Relaxed surfaces of CoO4La2 (I4/mmm)

Miller indices refer to the conventional cell with roughly a = 4.0 Å, c = 12.7 Å. A slab's termination, or an adsorbate's site, needn't be the most stable one. Unless it was free, the lattice is the bulk crystal's, which may come from another functional.

A (001) slab (4 Co, 8 La and 16 O atoms), relaxed in RPBE:
28
Lattice="5.7818 0 0 0 5.6981 0 0 0 28.5123" pbc="T T F"
Co 0 0 7.723
O 1.198 1.176 8.176
O 4.584 4.522 8.176
La 2.891 0 9.7
La 0 2.849 9.708
O 4.312 1.44 10.848
O 1.469 4.259 10.848
O 1.444 1.428 11.132
O 4.338 4.27 11.132
La 0 0 12.265
La 2.891 2.849 12.288
O 4.576 1.495 14.097
O 1.206 4.204 14.097
Co 0 2.849 14.238
Co 2.891 0 14.276
O 1.685 1.355 14.417
O 4.097 4.344 14.417
La 0 0 16.223
La 2.891 2.849 16.248
O 4.335 1.421 17.379
O 1.447 4.278 17.379
O 1.422 1.409 17.663
O 4.36 4.289 17.663
La 2.891 0 18.804
La 0 2.849 18.812
O 4.089 1.674 20.336
O 1.693 4.025 20.336
Co 2.891 2.849 20.788

A (001) slab with O added as an adsorbate (4 Co, 8 La and 17 O atoms), relaxed in RPBE with the first 19 atoms held:
29
Lattice="0 5.6981 0 -5.7818 0 0 0 0 28.5123" pbc="T T F"
Co 0 0 6.473
O -4.584 1.176 6.926
O -1.198 4.522 6.926
La -2.891 0 8.45
La 0 2.849 8.458
O -1.469 1.44 9.598
O -4.312 4.259 9.598
O -4.338 1.428 9.882
O -1.444 4.27 9.882
La 0 0 11.015
La -2.891 2.849 11.038
O -1.206 1.495 12.847
O -4.576 4.204 12.847
Co -2.891 0 13.026
Co 0 2.849 12.988
O -4.097 1.355 13.167
O -1.685 4.344 13.167
La 0 0 14.973
La -2.891 2.849 14.998
O -1.448 1.415 16.19
O -4.339 4.275 16.188
O -1.425 4.279 16.27
O -4.354 1.415 16.418
La -2.845 5.675 17.54
La -0.02 2.892 17.552
O -1.86 1.614 19.238
O -4.129 3.842 19.232
O -1.44 4.288 19.242
Co -2.612 3.116 19.508

A (001) slab with O added as an adsorbate (4 Co, 8 La and 17 O atoms, net moment 2 μB), relaxed in RPBE with the first 19 atoms held:
29
Lattice="0 5.6981 0 -5.7818 0 0 0 0 28.5123" pbc="T T F"
Co 0 0 6.473
O -4.584 1.176 6.926
O -1.198 4.522 6.926
La -2.891 0 8.45
La 0 2.849 8.458
O -1.469 1.44 9.598
O -4.312 4.259 9.598
O -4.338 1.428 9.882
O -1.444 4.27 9.882
La 0 0 11.015
La -2.891 2.849 11.038
O -1.206 1.495 12.847
O -4.576 4.204 12.847
Co -2.891 0 13.026
Co 0 2.849 12.988
O -4.097 1.355 13.167
O -1.685 4.344 13.167
La 0 0 14.973
La -2.891 2.849 14.998
O -1.443 1.419 16.137
O -4.337 4.276 16.135
O -4.365 1.401 16.411
O -1.414 4.296 16.411
La -2.889 0.002 17.551
La -5.78 2.849 17.556
O -1.85 1.837 18.975
O -3.93 3.87 18.972
Co -2.922 2.821 19.889
O -2.983 2.761 21.459

A (001) slab with O added as an adsorbate (4 Co, 8 La and 17 O atoms), relaxed in RPBE with the first 19 atoms held:
29
Lattice="0 5.6981 0 -5.7818 0 0 0 0 28.5123" pbc="T T F"
Co 0 0 6.473
O -4.584 1.176 6.926
O -1.198 4.522 6.926
La -2.891 0 8.45
La 0 2.849 8.458
O -1.469 1.44 9.598
O -4.312 4.259 9.598
O -4.338 1.428 9.882
O -1.444 4.27 9.882
La 0 0 11.015
La -2.891 2.849 11.038
O -1.206 1.495 12.847
O -4.576 4.204 12.847
Co -2.891 0 13.026
Co 0 2.849 12.988
O -4.097 1.355 13.167
O -1.685 4.344 13.167
La 0 0 14.973
La -2.891 2.849 14.998
O -4.33 4.273 16.201
O -4.363 1.408 16.259
O -1.457 1.43 16.332
O -1.414 4.286 16.258
La -5.762 2.894 17.545
La -2.938 5.677 17.535
O -4.326 4.267 19.188
O -3.897 1.593 19.263
O -1.63 3.815 19.265
Co -3.156 3.102 19.511

A (001) slab with CO added as an adsorbate (1 C, 4 Co, 8 La and 17 O atoms, net moment 2 μB), relaxed in RPBE with the first 19 atoms held:
30
Lattice="0 5.6981 0 -5.7818 0 0 0 0 28.5123" pbc="T T F"
Co 0 0 6.473
O -4.584 1.176 6.926
O -1.198 4.522 6.926
La -2.891 0 8.45
La 0 2.849 8.458
O -1.469 1.44 9.598
O -4.312 4.259 9.598
O -4.338 1.428 9.882
O -1.444 4.27 9.882
La 0 0 11.015
La -2.891 2.849 11.038
O -1.206 1.495 12.847
O -4.576 4.204 12.847
Co -2.891 0 13.026
Co 0 2.849 12.988
O -4.097 1.355 13.167
O -1.685 4.344 13.167
La 0 0 14.973
La -2.891 2.849 14.998
O -1.443 1.419 16.129
O -4.338 4.279 16.129
O -4.357 1.411 16.425
O -1.424 4.287 16.399
La -0.009 2.85 17.561
La -2.89 5.688 17.551
O -1.739 1.698 19.042
O -4.062 3.974 19.041
Co -2.769 2.971 19.671
C -2.122 3.614 21.103
O -1.66 4.079 22.065

A (001) slab with CO added as an adsorbate (1 C, 4 Co, 8 La and 17 O atoms, net moment 2 μB), relaxed in RPBE with the first 19 atoms held:
30
Lattice="0 5.6981 0 -5.7818 0 0 0 0 28.5123" pbc="T T F"
Co 0 0 6.473
O -4.584 1.176 6.926
O -1.198 4.522 6.926
La -2.891 0 8.45
La 0 2.849 8.458
O -1.469 1.44 9.598
O -4.312 4.259 9.598
O -4.338 1.428 9.882
O -1.444 4.27 9.882
La 0 0 11.015
La -2.891 2.849 11.038
O -1.206 1.495 12.847
O -4.576 4.204 12.847
Co -2.891 0 13.026
Co 0 2.849 12.988
O -4.097 1.355 13.167
O -1.685 4.344 13.167
La 0 0 14.973
La -2.891 2.849 14.998
O -1.457 1.423 16.148
O -4.362 1.402 16.218
O -4.321 4.275 16.283
O -1.419 4.295 16.413
La -2.865 0.109 17.518
La -5.747 2.741 17.556
O -1.306 1.278 19.073
O -3.934 2.049 19.051
Co -2.493 2.196 20.005
C -1.462 2.864 21.273
O -0.891 3.4 22.133

A (001) slab with CO added as an adsorbate (1 C, 4 Co, 8 La and 17 O atoms, net moment 1.9 μB), relaxed in RPBE with the first 19 atoms held:
30
Lattice="0 5.6981 0 -5.7818 0 0 0 0 28.5123" pbc="T T F"
Co 0 0 6.473
O -4.584 1.176 6.926
O -1.198 4.522 6.926
La -2.891 0 8.45
La 0 2.849 8.458
O -1.469 1.44 9.598
O -4.312 4.259 9.598
O -4.338 1.428 9.882
O -1.444 4.27 9.882
La 0 0 11.015
La -2.891 2.849 11.038
O -1.206 1.495 12.847
O -4.576 4.204 12.847
Co -2.891 0 13.026
Co 0 2.849 12.988
O -4.097 1.355 13.167
O -1.685 4.344 13.167
La 0 0 14.973
La -2.891 2.849 14.998
O -4.336 4.279 16.117
O -1.453 1.428 16.192
O -4.355 1.414 16.409
O -1.426 4.285 16.411
La -2.924 5.65 17.545
La -5.73 2.885 17.551
O -4.19 4.128 18.996
O -1.219 1.203 19.347
C -1.963 1.942 20.054
Co -3.23 3.187 20.111
O -2.136 2.126 21.305

A (103) slab (8 Co, 16 La and 32 O atoms), relaxed in r2SCAN with the first 22 atoms held:
56
Lattice="8.0258 0 0 2.0945 8.7222 0 0 0 27.2564" pbc="T T F"
La 4.013 5.932 12.023
La 8.026 5.932 12.023
Co 1.977 3.185 12.176
O 3.984 3.185 12.176
Co 5.99 3.185 12.176
O 7.996 3.185 12.176
La 3.954 0.438 12.329
La 7.967 0.438 12.329
O 2.006 6.854 12.902
O 6.019 6.854 12.902
O 1.948 1.8 13.628
O 5.961 1.8 13.628
O 3.984 5.469 14.354
O 7.996 5.469 14.354
La 3.954 3.163 14.927
La 7.967 3.163 14.927
Co 1.918 0.416 15.08
O 3.925 0.416 15.08
Co 5.931 0.416 15.08
O 7.938 0.416 15.08
La 1.977 6.391 15.233
La 5.99 6.391 15.233
O 2.036 7.459 8.362
O 1.958 2.366 8.544
O 6.008 2.369 8.538
La 1.84 0.04 9.132
La 8.169 8.717 9.143
O 4.178 5.868 9.318
Co 2.161 5.972 9.327
O 7.699 6.083 9.306
La 4.005 3.119 9.367
La 7.999 3.261 9.367
Co 5.967 5.805 9.414
O 3.961 0.862 9.926
O 7.981 1.045 10.045
O 1.981 4.615 10.669
O 6.021 4.481 10.848
O 4.025 8.264 11.413
O 8.065 8.283 11.439
O 1.938 4.04 15.817
O 5.978 4.059 15.843
O 3.982 7.842 16.408
O 8.021 7.708 16.587
O 7.953 2.556 17.211
O 3.947 2.738 17.331
Co 4.036 6.518 17.842
La 7.936 0.34 17.889
La 3.903 0.481 17.889
Co 7.842 6.351 17.93
O 5.825 6.455 17.938
O 2.304 6.24 17.951
La 1.834 3.605 18.113
La 6.068 3.56 18.124
O 1.901 1.231 18.718
O 5.951 1.234 18.712
O 7.967 4.864 18.894

A (103) slab (8 Co, 16 La and 32 O atoms, net moment 0.6 μB), relaxed in r2SCAN with the first 24 atoms held:
56
Lattice="8.0258 0 0 2.0945 8.7222 0 0 0 26.5304" pbc="T T F"
La 3.954 3.163 11.297
La 7.967 3.163 11.297
Co 1.918 0.416 11.45
O 3.925 0.416 11.45
Co 5.931 0.416 11.45
O 7.938 0.416 11.45
La 1.977 6.391 11.603
La 5.99 6.391 11.603
O 1.948 4.085 12.176
O 5.961 4.085 12.176
O 3.984 7.754 12.902
O 7.996 7.754 12.902
O 3.925 2.7 13.628
O 7.938 2.7 13.628
La 3.896 0.394 14.201
La 7.908 0.394 14.201
O 1.948 6.369 14.354
Co 3.954 6.369 14.354
O 5.961 6.369 14.354
Co 7.967 6.369 14.354
La 1.918 3.622 14.507
La 5.931 3.622 14.507
O 1.889 1.316 15.08
O 5.902 1.316 15.08
O 4.022 8.341 7.89
O 8.035 8.336 7.881
Co 5.974 3.167 8.538
O 3.934 3.298 8.484
O 7.992 3.299 8.477
La 4.005 6.013 8.453
La 8.011 6.009 8.453
Co 1.955 3.152 8.555
La 3.953 0.486 8.747
La 7.955 0.48 8.746
O 1.996 6.837 9.187
O 6.011 6.846 9.193
O 1.948 1.763 10.069
O 5.96 1.754 10.063
O 3.983 5.536 10.666
O 7.996 5.533 10.666
O 7.915 4.967 15.708
O 3.91 4.973 15.759
O 5.979 8.543 16.449
O 9.992 8.546 16.451
Co 3.985 3.648 17.146
O 1.819 3.842 17.144
Co 7.957 3.625 17.174
O 5.981 3.846 17.15
La 1.95 6.377 17.183
La 5.961 6.375 17.181
La 1.894 0.818 17.415
La 5.888 0.81 17.414
O 3.895 2.155 18.044
O 3.961 7.208 18.005
O 7.97 7.202 18.003
O 7.901 2.13 18.069

A (001) slab (4 Co, 8 La and 16 O atoms), relaxed in r2SCAN:
28
Lattice="5.7165 0 0 0 5.6335 0 0 0 28.2657" pbc="T T F"
Co 0 0 7.75
O 1.188 1.167 8.166
O 4.528 4.467 8.166
La 2.858 0 9.663
La 0 2.817 9.666
O 4.277 1.417 10.797
O 1.439 4.217 10.797
O 1.433 1.411 11.102
O 4.284 4.222 11.102
La 0 0 12.226
La 2.858 2.817 12.246
O 4.294 1.4 13.921
O 1.422 4.233 13.921
Co 2.858 0 14.133
Co 0 2.817 14.133
O 1.436 1.416 14.345
O 4.28 4.217 14.345
La 0 0 16.02
La 2.858 2.817 16.039
O 4.291 1.405 17.164
O 1.426 4.228 17.164
O 1.419 1.4 17.469
O 4.297 4.234 17.469
La 2.858 0 18.6
La 0 2.817 18.603
O 4.047 1.65 20.1
O 1.669 3.983 20.1
Co 2.858 2.817 20.514

A (105) slab (10 Co, 20 La and 40 O atoms), relaxed in r2SCAN with the first 26 atoms held:
70
Lattice="8.0258 0 0 -1.8597 11.8523 0 0 0 26.3258" pbc="T T F"
La 0 2.36 11.57
La 4.013 2.36 11.57
O 2.124 11.836 11.56
O 6.137 11.836 11.56
O 0.029 5.06 12.094
Co 2.036 5.06 12.094
O 4.042 5.06 12.094
Co 6.049 5.06 12.094
La 0.059 7.761 12.619
La 4.072 7.761 12.619
O 0.088 10.138 12.629
O 4.101 10.138 12.629
O 2.006 3.362 13.163
O 6.019 3.362 13.163
O 2.065 8.44 13.697
O 6.078 8.44 13.697
La 2.095 10.816 13.707
La 6.107 10.816 13.707
O -0.029 1.664 14.231
Co 1.977 1.664 14.231
O 3.984 1.664 14.231
Co 5.99 1.664 14.231
La 0 4.365 14.756
La 4.013 4.365 14.756
O 0.029 6.742 14.766
O 4.042 6.742 14.766
O 0.029 1.546 7.384
Co 6.152 11.736 7.848
La 6.159 2.928 8.402
La 1.917 2.957 8.417
O 2.028 5.243 8.425
O 6.083 5.228 8.356
O 6.096 10.393 8.941
O 4.044 3.42 9.31
O 2.091 10.089 9.363
O 0.011 3.58 9.517
La 4.102 5.814 9.453
La 0.018 5.964 9.476
Co 6.058 8.543 9.849
O 4.232 8.329 10.027
Co 2.149 8.446 10.003
O -0.149 8.41 10.075
O 2.002 1.741 10.376
O 6.021 1.717 10.363
La 0.15 11.053 10.486
La 4.07 11.059 10.487
O 2.069 6.79 11.013
O 6.071 6.616 11.066
O 5.967 0.109 15.261
O 0.084 11.787 15.313
La 2.004 7.524 15.839
La 6.109 7.518 15.838
O 2.011 4.983 15.95
O 6.018 5.007 15.962
Co 0.005 10.131 16.323
O 2.302 10.167 16.251
O 5.947 10.248 16.299
Co 4.122 10.034 16.477
O 4.002 3.145 16.809
La 3.995 0.761 16.85
La -0.089 0.911 16.873
O -0.031 3.305 17.016
O 0.062 8.488 16.963
O 4.083 8.184 17.385
O 1.985 1.482 17.901
La 2.097 3.768 17.909
La 5.88 3.797 17.924
O 5.956 1.497 17.97
Co 4.027 6.841 18.478
O 3.984 5.179 18.942

A (116) slab (8 Co, 16 La and 32 O atoms), relaxed in r2SCAN:
56
Lattice="5.7165 0 0 0 10.5479 0 0 0 29.1264" pbc="T T F"
O 4.639 9.2 8.168
La 5.556 6.953 8.491
O 4.246 5.054 8.617
Co 5.559 0.031 8.726
O 1.253 5.081 8.672
La 5.629 3.372 9.03
O 1.352 0.823 9.285
O 4.276 1.208 9.644
Co 2.707 1.971 10.077
La 2.924 9.33 10.091
O 1.395 7.515 10.153
La 2.763 5.464 10.369
O 4.251 7.324 10.361
O 1.657 3.119 10.979
O 4.578 3.557 11.292
La 0.002 1.108 11.876
O 4.297 9.712 11.961
O 1.453 9.751 11.995
La 0.027 7.874 12.123
Co 5.664 4.682 12.174
O 1.431 5.538 12.76
O 4.243 5.743 13.067
La 2.877 3.366 13.522
O 4.301 1.449 13.719
O 1.435 1.507 13.727
Co 2.866 6.794 13.749
La 2.851 10.123 13.837
O 1.453 7.782 14.473
O 4.311 8.011 14.659
La 5.71 5.67 15.294
O 4.293 3.738 15.404
O 1.443 3.796 15.412
Co 0.008 9 15.382
La 0.019 1.88 15.609
O 1.385 10.051 16.065
O 4.29 10.255 16.372
Co 2.806 0.563 16.958
La 2.886 7.92 17.008
O 4.311 6.042 17.137
O 1.439 6.081 17.17
La 2.86 4.137 17.255
O 1.72 1.689 17.84
O 4.516 2.127 18.152
O 1.394 8.469 18.77
La 5.623 10.329 18.762
La 0.067 6.463 19.04
O 4.254 8.278 18.979
Co 5.566 3.274 19.054
O 1.418 4.038 19.487
O 4.211 4.421 19.846
La 2.772 1.874 20.101
Co 2.702 5.215 20.405
O 1.389 0.191 20.514
O 4.113 0.164 20.459
La 2.699 8.84 20.64
O 1.782 6.593 20.964
